Relaxed structures from a DFT study of these cases:
- (tert-butyl)(dimethylamino)dimethylsilane adsorbed on methylated amorphous SiO2 (a model of SiOCH), with 2.8 Si-CH3 and 1.4 OH per nm²
- the reaction O-H* + SiMe2(tBu)(NMe2) → O-SiMe2(tBu)* + HNMe2 (SiMe2(tBu)(NMe2) = (tert-butyl)(dimethylamino)dimethylsilane) on methylated amorphous SiO2 (a model of SiOCH), with 2.8 Si-CH3 and 1.4 OH per nm²

They can include metastable forms and reference structures, such as a clean host or a free molecule. Learned potentials proposed many of the starting structures, and made any amorphous part.

A slab (C12H41NO56Si30), relaxed in r2SCAN+rVV10 with the first 34 atoms held:
140
Lattice="12.0481 0 0 -0.1842 12.0409 0 0 0 32.5" pbc="T T F"
H 6.495 8.504 6
H 1.397 2.37 6.221
H 5.891 4.253 6.189
H 11.44 11.547 6.236
O 0.269 11.59 6.618
O 0.771 2.226 6.933
O 8.161 3.645 7.092
H 10.634 4.226 7.212
Si 6.606 3.958 7.436
Si 6.571 8.685 7.449
Si 0.771 0.764 7.654
O 7.192 10.182 7.744
H 2.94 4.14 7.884
Si 9.444 3.98 8.027
O 5.941 2.668 8.148
O 7.549 7.546 8.092
O 5.076 8.57 8.086
O 2.237 0.405 8.21
O 6.488 5.182 8.481
O 9.145 0.083 8.704
O 11.695 0.874 8.784
O 9.067 5.368 8.81
O 3.884 10.753 8.875
O 9.703 2.679 8.951
Si 7.654 6.183 8.968
Si 7.948 10.878 9
Si 3.326 0.06 9.346
Si 10.2 1.178 9.301
Si 4.285 9.267 9.312
O 8.806 9.659 9.647
O 2.968 8.441 9.835
O 6.863 11.426 10.101
O 5.329 9.28 10.562
O 2.308 11.819 10.685
Si 3.015 4.298 9.33
O 3.01 5.893 9.466
O 4.472 1.164 9.661
Si 5.366 2.515 9.671
O 4.383 3.747 9.989
O 1.802 3.598 10.148
O 7.31 6.461 10.518
Si 2.849 7.023 10.578
O 6.528 2.624 10.818
O 10.323 1.088 10.902
Si 9.203 9.484 11.213
O 1.406 6.793 11.287
O 11.723 3.265 11.531
O 10.679 10.036 11.484
O 4.135 7.03 11.581
Si 1.294 3.315 11.663
O 9.022 7.97 11.719
Si 7.094 11.468 11.714
Si 10.46 2.34 11.919
O 9.033 3.163 11.853
Si 4.969 8.398 11.916
Si 7.579 2.411 12.038
Si 7.678 7.092 11.953
Si 2.006 0.296 12.133
O 7.936 0.846 12.062
O 8.172 10.348 12.097
O 1.964 1.93 12.211
O 0.319 11.831 12.341
O 6.409 7.962 12.517
O 1.682 4.574 12.64
Si 1.157 6.12 12.748
O 5.864 11.268 12.744
Si 11.428 10.612 12.794
O 3.975 9.247 12.864
O 8.011 5.971 13.043
O 0.263 9.352 13.294
O 2.746 11.621 13.258
O 10.74 1.833 13.406
O 11.698 6.132 13.358
O 7.089 2.749 13.549
O 1.933 7.171 13.736
H 9.224 3.881 13.765
O 10.401 11.245 13.892
Si 3.358 10.282 13.95
Si 1.136 8.476 14.339
Si 5.969 11.243 14.408
Si 10.352 0.719 14.514
O 9.171 4.283 14.642
Si 8.508 5.776 14.583
H 7.071 9.108 14.696
H 8.281 10.385 14.716
O 6.233 0.719 14.94
O 8.789 0.992 14.853
Si 7.396 1.849 14.915
Si 11.311 6.473 14.941
O 2.263 9.501 14.874
O 4.538 10.7 14.947
O 9.721 6.807 14.974
C 7.279 10.122 15.043
H 6.231 5.487 15.432
O 0.075 7.847 15.392
H 11.456 4.15 15.747
C 7.108 6.059 15.737
H 6.838 7.118 15.724
O 11.307 0.976 15.762
H 1.688 0.617 16.034
H 0.901 5.056 16.05
C 11.857 5.115 16.055
H 7.244 10.125 16.135
H 3.116 1.592 16.379
C 7.244 2.761 16.501
H 6.344 3.376 16.524
H 11.43 0.373 16.566
C 2.522 0.739 16.729
H 8.109 3.383 16.716
H 2.978 11.898 16.667
H 7.36 5.793 16.764
H 9.819 10.489 16.906
H 11.401 9.715 17
H 11.546 5.308 17.084
H 7.145 2.009 17.288
H 1.755 9.813 17.262
H 0.43 2.323 17.521
C 10.679 10.305 17.56
H 1.938 3.137 17.926
H 9.592 0.549 17.962
N 11.256 11.585 17.981
C 2.043 0.991 18.166
C 1.272 2.316 18.216
C 1.649 9.96 18.338
H 10.324 9.707 18.412
C 10.419 0.356 18.652
H 3.93 1.9 18.707
H 1.111 9.102 18.748
H 2.655 9.951 18.764
Si 0.808 11.568 18.763
H 10.832 1.32 18.951
H 3.861 0.183 19.094
C 3.273 1.105 19.078
H 0.902 2.541 19.221
H 9.831 11.898 19.542
H 3.001 1.353 20.107
C 0.562 11.656 20.62
H 0.371 0.585 20.954
H -0.148 10.895 20.954
H 1.505 11.472 21.14

A slab (C12H41NO56Si30), relaxed in r2SCAN+rVV10 with the first 34 atoms held:
140
Lattice="12.0481 0 0 -0.1842 12.0409 0 0 0 32.5" pbc="T T F"
H 6.495 8.504 6
H 1.397 2.37 6.221
H 5.891 4.253 6.189
H 11.44 11.547 6.236
O 0.269 11.59 6.618
O 0.771 2.226 6.933
O 8.161 3.645 7.092
H 10.634 4.226 7.212
Si 6.606 3.958 7.436
Si 6.571 8.685 7.449
Si 0.771 0.764 7.654
O 7.192 10.182 7.744
H 2.94 4.14 7.884
Si 9.444 3.98 8.027
O 5.941 2.668 8.148
O 7.549 7.546 8.092
O 5.076 8.57 8.086
O 2.237 0.405 8.21
O 6.488 5.182 8.481
O 9.145 0.083 8.704
O 11.695 0.874 8.784
O 9.067 5.368 8.81
O 3.884 10.753 8.875
O 9.703 2.679 8.951
Si 7.654 6.183 8.968
Si 7.948 10.878 9
Si 3.326 0.06 9.346
Si 10.2 1.178 9.301
Si 4.285 9.267 9.312
O 8.806 9.659 9.647
O 2.968 8.441 9.835
O 6.863 11.426 10.101
O 5.329 9.28 10.562
O 2.308 11.819 10.685
Si 3.009 4.296 9.329
O 3.007 5.892 9.459
O 4.473 1.164 9.664
Si 5.364 2.519 9.667
O 4.377 3.746 9.989
O 1.797 3.595 10.149
O 7.306 6.467 10.514
Si 2.848 7.02 10.573
O 6.539 2.65 10.794
O 10.318 1.083 10.904
Si 9.191 9.494 11.223
O 1.403 6.785 11.277
O 11.727 3.241 11.544
O 10.655 10.055 11.531
O 4.135 7.024 11.575
Si 1.296 3.304 11.665
O 9.015 7.976 11.722
Si 7.079 11.477 11.714
Si 10.465 2.318 11.942
O 9.044 3.154 11.882
Si 7.676 7.092 11.949
Si 4.973 8.39 11.91
O 7.914 0.86 12.041
Si 7.572 2.427 12.027
Si 2 0.291 12.131
O 8.154 10.356 12.104
O 1.978 1.925 12.216
O 0.305 11.846 12.33
O 6.408 7.959 12.518
O 1.677 4.566 12.641
Si 1.145 6.11 12.736
O 5.846 11.284 12.742
Si 11.429 10.631 12.826
O 3.984 9.242 12.856
O 8.002 5.958 13.025
O 11.681 6.128 13.334
O 0.286 9.376 13.299
O 2.714 11.595 13.266
O 10.763 1.812 13.431
O 7.036 2.782 13.517
H 9.218 3.886 13.734
O 1.921 7.152 13.727
Si 3.355 10.26 13.944
O 10.459 11.268 13.976
Si 1.134 8.462 14.334
Si 5.941 11.276 14.407
Si 10.294 0.737 14.558
O 9.161 4.274 14.618
Si 8.494 5.765 14.566
O 8.704 0.988 14.731
H 7.038 9.151 14.728
H 8.256 10.42 14.739
O 6.161 0.765 14.915
Si 7.346 1.876 14.877
Si 11.289 6.475 14.916
O 9.699 6.806 14.948
O 2.294 9.445 14.871
O 4.513 10.72 14.947
C 7.251 10.168 15.062
H 6.217 5.468 15.411
O 0.055 7.844 15.37
H 2.88 1.42 15.51
H 1.39 2.371 15.462
C 7.09 6.047 15.716
H 6.816 7.104 15.694
H 11.403 4.16 15.759
O 10.958 1.061 15.961
C 2.293 2.172 16.043
H 2.889 3.089 16.05
H 0.866 5.051 16.037
C 11.823 5.126 16.041
H 7.214 10.185 16.155
H 1.75 11.422 16.157
H 11.741 0.748 16.517
C 7.255 2.766 16.479
H 6.365 3.393 16.542
H 0.251 10.563 16.534
H 8.136 3.371 16.675
H 7.339 5.79 16.746
C 1.086 11.128 16.966
H 4.731 0.945 17.051
H 11.516 5.35 17.066
H 7.173 2.003 17.256
N 0.771 0.273 17.65
H 1.637 10.451 17.63
H 3.816 11.518 17.686
Si 1.857 1.663 17.787
C 4.418 0.445 17.969
H 11.914 3.064 18.207
H 4.348 3.214 18.244
H 10.879 11.401 18.342
H 1.348 3.967 18.512
H 5.32 0.251 18.564
C 0.865 2.996 18.642
C 11.733 11.957 18.743
C 3.435 1.295 18.782
C 4.112 2.626 19.136
H 11.536 0.811 19.231
H 0.175 11.327 19.496
H 5.057 2.438 19.66
H 0.762 2.822 19.715
H 3.489 3.241 19.79
H 2.493 11.6 19.869
C 3.082 0.552 20.076
H 3.98 0.418 20.691
H 2.351 1.095 20.681

A slab (C12H41NO56Si30), relaxed in r2SCAN+rVV10 with the first 34 atoms held:
140
Lattice="12.0481 0 0 -0.1842 12.0409 0 0 0 32.5" pbc="T T F"
H 6.495 8.504 6
H 1.397 2.37 6.221
H 5.891 4.253 6.189
H 11.44 11.547 6.236
O 0.269 11.59 6.618
O 0.771 2.226 6.933
O 8.161 3.645 7.092
H 10.634 4.226 7.212
Si 6.606 3.958 7.436
Si 6.571 8.685 7.449
Si 0.771 0.764 7.654
O 7.192 10.182 7.744
H 2.94 4.14 7.884
Si 9.444 3.98 8.027
O 5.941 2.668 8.148
O 7.549 7.546 8.092
O 5.076 8.57 8.086
O 2.237 0.405 8.21
O 6.488 5.182 8.481
O 9.145 0.083 8.704
O 11.695 0.874 8.784
O 9.067 5.368 8.81
O 3.884 10.753 8.875
O 9.703 2.679 8.951
Si 7.654 6.183 8.968
Si 7.948 10.878 9
Si 3.326 0.06 9.346
Si 10.2 1.178 9.301
Si 4.285 9.267 9.312
O 8.806 9.659 9.647
O 2.968 8.441 9.835
O 6.863 11.426 10.101
O 5.329 9.28 10.562
O 2.308 11.819 10.685
Si 3.016 4.298 9.332
O 3.007 5.893 9.47
O 4.472 1.165 9.663
Si 5.368 2.515 9.67
O 4.386 3.747 9.99
O 1.807 3.596 10.157
O 7.304 6.467 10.514
Si 2.85 7.024 10.583
O 6.538 2.629 10.81
O 10.328 1.086 10.903
Si 9.204 9.482 11.212
O 1.413 6.791 11.301
O 11.732 3.258 11.548
O 10.682 10.03 11.48
O 4.14 7.031 11.58
Si 1.303 3.314 11.673
O 9.021 7.968 11.718
Si 7.093 11.467 11.715
Si 10.471 2.33 11.929
O 9.045 3.153 11.873
Si 7.675 7.093 11.949
Si 4.972 8.4 11.918
Si 7.58 2.412 12.037
Si 2.01 0.292 12.133
O 7.933 0.847 12.06
O 8.18 10.354 12.097
O 1.971 1.926 12.222
O 0.321 11.829 12.342
O 6.412 7.968 12.517
O 1.692 4.571 12.654
O 5.864 11.264 12.744
Si 1.163 6.12 12.765
Si 11.437 10.601 12.787
O 3.979 9.24 12.874
O 7.998 5.959 13.026
O 0.274 9.348 13.29
O 2.745 11.609 13.252
O 10.769 1.807 13.414
O 11.703 6.123 13.367
O 7.074 2.76 13.538
H 9.215 3.893 13.723
O 1.936 7.169 13.754
O 10.415 11.239 13.891
Si 3.356 10.275 13.958
Si 1.133 8.475 14.356
Si 5.963 11.248 14.411
Si 10.31 0.697 14.503
O 9.179 4.28 14.608
Si 8.502 5.769 14.565
H 7.049 9.115 14.734
H 8.271 10.379 14.724
O 8.766 1.002 14.827
O 6.216 0.734 14.923
Si 7.376 1.867 14.911
Si 11.29 6.482 14.943
O 9.7 6.817 14.944
O 2.258 9.507 14.885
O 4.527 10.718 14.952
C 7.267 10.134 15.06
H 3.261 1.586 15.266
H 6.261 5.372 15.436
O 0.059 7.85 15.39
C 7.092 6.021 15.714
H 6.749 7.056 15.65
H 1.666 2.151 15.771
H 11.361 4.174 15.785
H 2.129 0.436 15.948
H 0.027 0.773 15.883
O 11.122 0.896 15.887
C 2.484 1.47 16.025
H 2.976 4.079 16.055
H 0.832 5.041 16.096
C 11.791 5.13 16.081
H 7.243 10.158 16.152
C 7.234 2.76 16.501
H 6.249 3.219 16.601
H 8.015 3.496 16.66
H 4.316 5.055 16.661
H 7.357 5.822 16.753
C 3.466 4.429 16.964
H 11.473 5.349 17.103
H 5.262 0.512 17.329
H 7.31 2.001 17.285
H 2.766 5.085 17.504
Si 3.176 1.748 17.746
H 0.236 2.527 17.756
N 3.926 3.314 17.765
H 0.512 12.026 17.944
H 3.863 11.492 18.034
C 4.48 0.452 18.089
H 5.6 4.317 18.551
C 0.702 2.65 18.737
H 1.125 3.657 18.786
C 1.122 0.191 18.929
C 4.72 3.756 18.894
C 1.764 1.58 19.015
H 4.946 0.557 19.071
H 1.654 11.438 19.158
H 11.948 2.592 19.483
H 5.076 2.904 19.475
H 4.158 4.417 19.572
H 0.302 0.11 19.652
C 2.301 1.78 20.438
H 2.712 2.782 20.58
H 3.08 1.055 20.688
H 1.491 1.653 21.165

A slab (C12H41NO56Si30), relaxed in r2SCAN+rVV10 with the first 34 atoms held:
140
Lattice="12.0481 0 0 -0.1842 12.0409 0 0 0 32.5" pbc="T T F"
H 6.495 8.504 6
H 1.397 2.37 6.221
H 5.891 4.253 6.189
H 11.44 11.547 6.236
O 0.269 11.59 6.618
O 0.771 2.226 6.933
O 8.161 3.645 7.092
H 10.634 4.226 7.212
Si 6.606 3.958 7.436
Si 6.571 8.685 7.449
Si 0.771 0.764 7.654
O 7.192 10.182 7.744
H 2.94 4.14 7.884
Si 9.444 3.98 8.027
O 5.941 2.668 8.148
O 7.549 7.546 8.092
O 5.076 8.57 8.086
O 2.237 0.405 8.21
O 6.488 5.182 8.481
O 9.145 0.083 8.704
O 11.695 0.874 8.784
O 9.067 5.368 8.81
O 3.884 10.753 8.875
O 9.703 2.679 8.951
Si 7.654 6.183 8.968
Si 7.948 10.878 9
Si 3.326 0.06 9.346
Si 10.2 1.178 9.301
Si 4.285 9.267 9.312
O 8.806 9.659 9.647
O 2.968 8.441 9.835
O 6.863 11.426 10.101
O 5.329 9.28 10.562
O 2.308 11.819 10.685
Si 3.01 4.296 9.329
O 3.008 5.892 9.46
O 4.473 1.164 9.664
Si 5.364 2.518 9.667
O 4.377 3.746 9.989
O 1.797 3.596 10.15
O 7.305 6.467 10.514
Si 2.848 7.02 10.574
O 6.539 2.649 10.795
O 10.318 1.083 10.904
Si 9.19 9.494 11.223
O 1.403 6.784 11.278
O 11.727 3.242 11.544
O 10.654 10.055 11.53
O 4.135 7.025 11.575
Si 1.297 3.304 11.665
O 9.016 7.976 11.722
Si 7.079 11.477 11.714
Si 10.465 2.318 11.941
O 9.044 3.154 11.881
Si 7.676 7.092 11.949
Si 4.973 8.391 11.91
O 7.915 0.86 12.041
Si 7.572 2.427 12.027
Si 1.999 0.291 12.131
O 8.154 10.355 12.104
O 1.978 1.925 12.216
O 0.305 11.847 12.329
O 6.408 7.959 12.518
O 1.677 4.566 12.642
Si 1.145 6.11 12.737
O 5.846 11.286 12.742
Si 11.429 10.631 12.826
O 3.985 9.243 12.857
O 8.002 5.958 13.024
O 11.682 6.127 13.336
O 0.287 9.376 13.297
O 2.714 11.596 13.266
O 10.763 1.812 13.43
O 7.039 2.781 13.517
H 9.22 3.886 13.734
O 1.921 7.152 13.728
Si 3.355 10.261 13.945
O 10.459 11.267 13.976
Si 1.135 8.463 14.334
Si 5.941 11.277 14.407
Si 10.296 0.737 14.558
O 9.163 4.275 14.618
Si 8.494 5.765 14.565
O 8.706 0.986 14.733
H 7.031 9.15 14.737
H 8.254 10.415 14.728
O 6.162 0.765 14.916
Si 7.348 1.875 14.878
Si 11.288 6.477 14.917
O 9.699 6.808 14.947
O 2.294 9.446 14.871
O 4.512 10.722 14.947
C 7.25 10.169 15.061
H 6.217 5.468 15.408
O 0.054 7.846 15.37
H 2.884 1.42 15.514
H 1.394 2.373 15.464
C 7.09 6.046 15.715
H 6.816 7.103 15.695
H 11.398 4.165 15.767
O 10.963 1.061 15.959
C 2.298 2.172 16.047
H 0.862 5.053 16.044
C 11.82 5.13 16.047
H 2.894 3.089 16.054
H 7.222 10.195 16.154
H 1.762 11.417 16.169
H 11.745 0.746 16.515
C 7.258 2.765 16.48
H 6.365 3.387 16.546
H 0.259 10.56 16.537
H 8.136 3.374 16.675
H 7.338 5.787 16.745
C 1.092 11.125 16.974
H 4.734 0.946 17.057
H 11.512 5.358 17.07
H 7.18 2 17.257
H 1.637 10.448 17.644
N 0.773 0.273 17.652
H 3.82 11.519 17.695
Si 1.858 1.664 17.79
C 4.42 0.448 17.976
H 11.913 3.062 18.205
H 4.345 3.217 18.249
H 10.883 11.396 18.342
H 1.344 3.966 18.517
H 5.322 0.256 18.572
C 0.862 2.994 18.643
C 11.733 11.958 18.743
C 3.435 1.297 18.788
C 4.109 2.63 19.141
H 11.529 0.813 19.225
H 0.175 11.335 19.502
H 5.054 2.444 19.666
H 0.755 2.818 19.716
H 3.484 3.244 19.794
H 2.494 11.602 19.875
C 3.081 0.555 20.081
H 3.979 0.423 20.697
H 2.349 1.098 20.686

A slab (C12H41NO56Si30), relaxed in r2SCAN+rVV10 with the first 34 atoms held:
140
Lattice="12.0481 0 0 -0.1842 12.0409 0 0 0 32.5" pbc="T T F"
H 6.495 8.504 6
H 1.397 2.37 6.221
H 5.891 4.253 6.189
H 11.44 11.547 6.236
O 0.269 11.59 6.618
O 0.771 2.226 6.933
O 8.161 3.645 7.092
H 10.634 4.226 7.212
Si 6.606 3.958 7.436
Si 6.571 8.685 7.449
Si 0.771 0.764 7.654
O 7.192 10.182 7.744
H 2.94 4.14 7.884
Si 9.444 3.98 8.027
O 5.941 2.668 8.148
O 7.549 7.546 8.092
O 5.076 8.57 8.086
O 2.237 0.405 8.21
O 6.488 5.182 8.481
O 9.145 0.083 8.704
O 11.695 0.874 8.784
O 9.067 5.368 8.81
O 3.884 10.753 8.875
O 9.703 2.679 8.951
Si 7.654 6.183 8.968
Si 7.948 10.878 9
Si 3.326 0.06 9.346
Si 10.2 1.178 9.301
Si 4.285 9.267 9.312
O 8.806 9.659 9.647
O 2.968 8.441 9.835
O 6.863 11.426 10.101
O 5.329 9.28 10.562
O 2.308 11.819 10.685
Si 3.014 4.3 9.333
O 3.017 5.894 9.471
O 4.475 1.163 9.663
Si 5.367 2.515 9.67
O 4.382 3.743 9.991
O 1.799 3.608 10.158
O 7.304 6.468 10.514
Si 2.855 7.024 10.584
O 6.54 2.635 10.807
O 10.33 1.084 10.903
Si 9.211 9.479 11.208
O 1.42 6.789 11.303
O 10.7 10.008 11.454
O 11.733 3.254 11.563
O 4.141 7.036 11.586
Si 1.305 3.315 11.675
O 9.023 7.967 11.718
Si 7.099 11.467 11.715
Si 10.476 2.32 11.939
O 9.052 3.151 11.879
Si 7.676 7.095 11.949
Si 4.974 8.405 11.922
Si 7.584 2.415 12.033
Si 2.009 0.293 12.134
O 7.937 0.851 12.052
O 8.191 10.358 12.092
O 1.975 1.927 12.213
O 0.319 11.827 12.332
O 6.416 7.973 12.518
O 1.695 4.57 12.658
Si 1.171 6.119 12.767
Si 11.451 10.582 12.762
O 5.876 11.273 12.754
O 3.991 9.249 12.883
O 7.998 5.961 13.027
O 0.302 9.34 13.263
O 2.746 11.612 13.251
O 10.766 1.786 13.424
O 11.708 6.13 13.362
O 7.077 2.762 13.536
H 9.223 3.903 13.702
O 1.944 7.165 13.759
O 10.391 11.192 13.843
Si 3.358 10.284 13.962
Si 1.145 8.479 14.35
Si 5.963 11.262 14.42
Si 10.308 0.636 14.472
O 9.201 4.286 14.59
Si 8.511 5.771 14.562
H 8.262 10.348 14.712
O 8.764 0.973 14.797
H 7.008 9.119 14.767
O 6.213 0.749 14.938
Si 7.392 1.861 14.898
Si 11.3 6.497 14.935
O 9.707 6.821 14.944
O 2.269 9.504 14.887
O 4.525 10.737 14.958
C 7.259 10.137 15.071
H 1.79 2.482 15.163
H 6.25 5.416 15.425
O 0.06 7.867 15.381
H 3.29 1.597 15.469
H 1.736 0.805 15.705
H 11.403 4.192 15.728
C 7.109 6.02 15.721
H 6.805 7.069 15.696
O 11.207 0.654 15.812
C 2.267 1.751 15.823
H 3.957 3.811 15.988
H 0.848 5.058 16.133
C 11.808 5.144 16.071
H 7.256 10.178 16.163
H 11.194 1.423 16.388
H 3.429 5.453 16.383
C 7.351 2.764 16.491
H 6.453 3.37 16.599
H 8.226 3.392 16.632
C 3.742 4.49 16.814
H 7.371 5.776 16.75
H 11.441 5.334 17.083
H 4.929 1.133 17.238
H 7.328 2.007 17.278
H 2.898 11.426 17.326
H 4.682 4.676 17.358
Si 2.2 2.297 17.609
H 11.819 2.862 17.704
N 2.715 3.951 17.678
H 0.076 1.194 18.262
C 4.735 1.327 18.296
C 0.445 2.222 18.281
H 2.102 5.825 18.408
C 2.698 11.698 18.365
H 5.058 2.347 18.52
H 1.642 11.498 18.569
C 3.263 1.114 18.656
C 2.418 4.84 18.779
H 5.371 0.645 18.876
H 3.286 11.022 18.998
H 0.381 2.557 19.318
H 1.612 4.443 19.396
H 3.291 5.004 19.43
C 3.07 1.404 20.148
H 3.31 2.443 20.395
H 2.046 1.208 20.473
H 3.73 0.765 20.746

A slab (C12H41NO56Si30), relaxed in r2SCAN+rVV10 with the first 34 atoms held:
140
Lattice="12.0481 0 0 -0.1842 12.0409 0 0 0 32.5" pbc="T T F"
H 6.495 8.504 6
H 1.397 2.37 6.221
H 5.891 4.253 6.189
H 11.44 11.547 6.236
O 0.269 11.59 6.618
O 0.771 2.226 6.933
O 8.161 3.645 7.092
H 10.634 4.226 7.212
Si 6.606 3.958 7.436
Si 6.571 8.685 7.449
Si 0.771 0.764 7.654
O 7.192 10.182 7.744
H 2.94 4.14 7.884
Si 9.444 3.98 8.027
O 5.941 2.668 8.148
O 7.549 7.546 8.092
O 5.076 8.57 8.086
O 2.237 0.405 8.21
O 6.488 5.182 8.481
O 9.145 0.083 8.704
O 11.695 0.874 8.784
O 9.067 5.368 8.81
O 3.884 10.753 8.875
O 9.703 2.679 8.951
Si 7.654 6.183 8.968
Si 7.948 10.878 9
Si 3.326 0.06 9.346
Si 10.2 1.178 9.301
Si 4.285 9.267 9.312
O 8.806 9.659 9.647
O 2.968 8.441 9.835
O 6.863 11.426 10.101
O 5.329 9.28 10.562
O 2.308 11.819 10.685
Si 3.015 4.298 9.332
O 3.006 5.893 9.472
O 4.472 1.165 9.663
Si 5.368 2.515 9.671
O 4.385 3.747 9.989
O 1.806 3.596 10.156
O 7.302 6.469 10.513
Si 2.85 7.024 10.584
O 6.537 2.628 10.811
O 10.325 1.085 10.903
Si 9.204 9.481 11.212
O 1.413 6.793 11.303
O 11.73 3.257 11.542
O 10.682 10.028 11.481
O 4.14 7.031 11.582
Si 1.301 3.314 11.671
O 9.021 7.967 11.717
Si 7.093 11.465 11.715
Si 10.469 2.33 11.928
O 9.042 3.152 11.874
Si 7.674 7.093 11.948
Si 4.971 8.401 11.919
Si 7.578 2.412 12.04
Si 2.009 0.292 12.132
O 7.931 0.846 12.063
O 8.181 10.353 12.097
O 1.969 1.927 12.22
O 0.319 11.831 12.338
O 6.412 7.97 12.517
O 1.686 4.572 12.652
O 5.865 11.259 12.745
Si 1.16 6.121 12.766
Si 11.438 10.602 12.786
O 3.978 9.241 12.874
O 7.995 5.956 13.022
O 0.279 9.351 13.287
O 2.743 11.609 13.253
O 10.769 1.809 13.414
O 11.7 6.127 13.365
O 7.071 2.758 13.542
H 9.222 3.897 13.727
O 1.934 7.169 13.758
O 10.418 11.241 13.893
Si 3.356 10.276 13.958
Si 1.133 8.478 14.356
Si 5.965 11.244 14.411
Si 10.316 0.7 14.504
O 9.179 4.286 14.611
Si 8.498 5.773 14.562
H 7.056 9.111 14.729
H 8.274 10.378 14.734
O 8.772 1.003 14.832
O 6.221 0.729 14.924
Si 7.379 1.865 14.914
Si 11.283 6.491 14.939
O 9.693 6.828 14.933
O 2.26 9.506 14.887
O 4.528 10.717 14.952
C 7.269 10.128 15.061
H 3.314 1.609 15.257
H 6.273 5.343 15.447
O 0.052 7.858 15.387
H 6.714 7.044 15.619
H 1.702 2.15 15.74
C 7.086 6.021 15.708
H 11.352 4.184 15.783
H 0.045 0.797 15.864
O 11.138 0.902 15.883
H 2.206 0.455 15.979
C 2.537 1.499 16.018
H 2.926 4.108 15.956
H 0.817 5.056 16.103
C 11.778 5.141 16.081
H 7.236 10.146 16.153
C 7.232 2.76 16.503
H 4.264 5.137 16.475
H 6.238 3.2 16.607
H 8 3.511 16.655
C 3.436 4.511 16.831
H 7.354 5.854 16.752
H 11.453 5.36 17.101
H 5.265 0.57 17.297
H 7.327 2.005 17.289
H 2.738 5.182 17.358
Si 3.22 1.863 17.727
N 3.935 3.447 17.676
H 0.292 2.679 17.758
H 0.684 0.154 17.971
C 4.554 0.614 18.123
H 3.942 11.656 18.242
H 5.557 4.558 18.422
C 0.768 2.806 18.733
H 1.207 3.808 18.768
C 4.705 3.967 18.787
C 1.15 0.344 18.94
H 5.104 0.847 19.037
C 1.817 1.723 19.009
H 1.675 11.577 19.137
H 5.103 3.157 19.399
H 4.111 4.625 19.44
H -0.027 2.768 19.488
H 0.356 0.272 19.692
C 2.376 1.922 20.423
H 2.819 2.912 20.552
H 3.136 1.176 20.67
H 1.571 1.826 21.162

A slab (C10H34O56Si30), relaxed in r2SCAN+rVV10 with the first 34 atoms held:
130
Lattice="12.0481 0 0 -0.1842 12.0409 0 0 0 32.5" pbc="T T F"
H 6.495 8.504 6
H 1.397 2.37 6.221
H 5.891 4.253 6.189
H 11.44 11.547 6.236
O 0.269 11.59 6.618
O 0.771 2.226 6.933
O 8.161 3.645 7.092
H 10.634 4.226 7.212
Si 6.606 3.958 7.436
Si 6.571 8.685 7.449
Si 0.771 0.764 7.654
O 7.192 10.182 7.744
H 2.94 4.14 7.884
Si 9.444 3.98 8.027
O 5.941 2.668 8.148
O 7.549 7.546 8.092
O 5.076 8.57 8.086
O 2.237 0.405 8.21
O 6.488 5.182 8.481
O 9.145 0.083 8.704
O 11.695 0.874 8.784
O 9.067 5.368 8.81
O 3.884 10.753 8.875
O 9.703 2.679 8.951
Si 7.654 6.183 8.968
Si 7.948 10.878 9
Si 3.326 0.06 9.346
Si 10.2 1.178 9.301
Si 4.285 9.267 9.312
O 8.806 9.659 9.647
O 2.968 8.441 9.835
O 6.863 11.426 10.101
O 5.329 9.28 10.562
O 2.308 11.819 10.685
Si 3.017 4.296 9.329
O 3.025 5.892 9.458
O 4.474 1.162 9.661
Si 5.367 2.513 9.668
O 4.383 3.742 9.992
O 1.802 3.599 10.149
O 7.31 6.46 10.518
Si 2.855 7.019 10.571
O 6.541 2.624 10.801
O 10.325 1.089 10.905
Si 9.2 9.482 11.213
O 1.406 6.782 11.264
O 11.729 3.257 11.544
O 10.676 10.034 11.483
O 4.136 7.029 11.579
Si 1.3 3.313 11.665
O 9.02 7.969 11.72
Si 7.09 11.468 11.715
Si 10.465 2.335 11.93
O 9.039 3.158 11.866
Si 4.97 8.398 11.916
Si 7.578 2.414 12.03
Si 7.677 7.089 11.954
Si 2.003 0.293 12.133
O 7.933 0.847 12.065
O 8.17 10.349 12.097
O 1.969 1.927 12.214
O 0.312 11.835 12.342
O 6.409 7.96 12.518
O 1.69 4.575 12.638
Si 1.158 6.121 12.73
O 5.858 11.269 12.74
Si 11.417 10.618 12.793
O 3.977 9.245 12.866
O 8.009 5.965 13.042
O 11.696 6.132 13.327
O 0.247 9.365 13.315
O 2.734 11.613 13.261
O 10.748 1.831 13.426
O 7.057 2.769 13.524
O 1.933 7.179 13.708
H 9.212 3.879 13.783
O 10.374 11.258 13.876
Si 3.354 10.276 13.954
Si 1.135 8.473 14.336
Si 5.956 11.257 14.406
Si 10.3 0.716 14.51
Si 8.499 5.779 14.586
O 9.133 4.272 14.662
H 7.062 9.133 14.722
H 8.274 10.406 14.717
O 8.751 1.037 14.844
O 6.202 0.74 14.917
Si 7.348 1.884 14.901
Si 11.316 6.458 14.915
O 2.262 9.494 14.876
O 4.528 10.711 14.949
O 9.729 6.795 14.957
C 7.272 10.152 15.052
H 6.206 5.581 15.428
O 0.085 7.819 15.379
H 11.502 4.12 15.653
C 7.108 6.108 15.739
H 6.889 7.178 15.738
O 11.189 0.881 15.825
H 0.916 5.054 16.021
C 11.872 5.084 16
H 7.244 10.171 16.145
H 6.281 3.478 16.413
H 1.746 11.91 16.379
C 7.145 2.816 16.469
H 11.454 9.85 16.454
H 8.021 3.398 16.741
H 7.346 5.822 16.764
H 11.527 5.235 17.025
H 9.891 10.344 17.079
Si 11.694 0.17 17.236
C 10.969 10.431 17.237
C 1.498 0.328 17.272
H 1.813 1.373 17.291
H 6.946 2.088 17.258
H 10.429 2.887 17.493
H 8.884 0.83 17.767
H 1.747 11.868 18.141
H 11.202 9.946 18.189
H 11.978 2.952 18.331
C 10.944 2.606 18.413
C 9.385 0.687 18.728
C 10.861 1.097 18.658
H 9.085 11.681 19.016
H 10.477 3.151 19.243
H 8.857 1.296 19.471
C 11.549 0.755 19.984
H 0.537 1.102 20.001
H 11.367 11.72 20.181
H 11.025 1.238 20.817
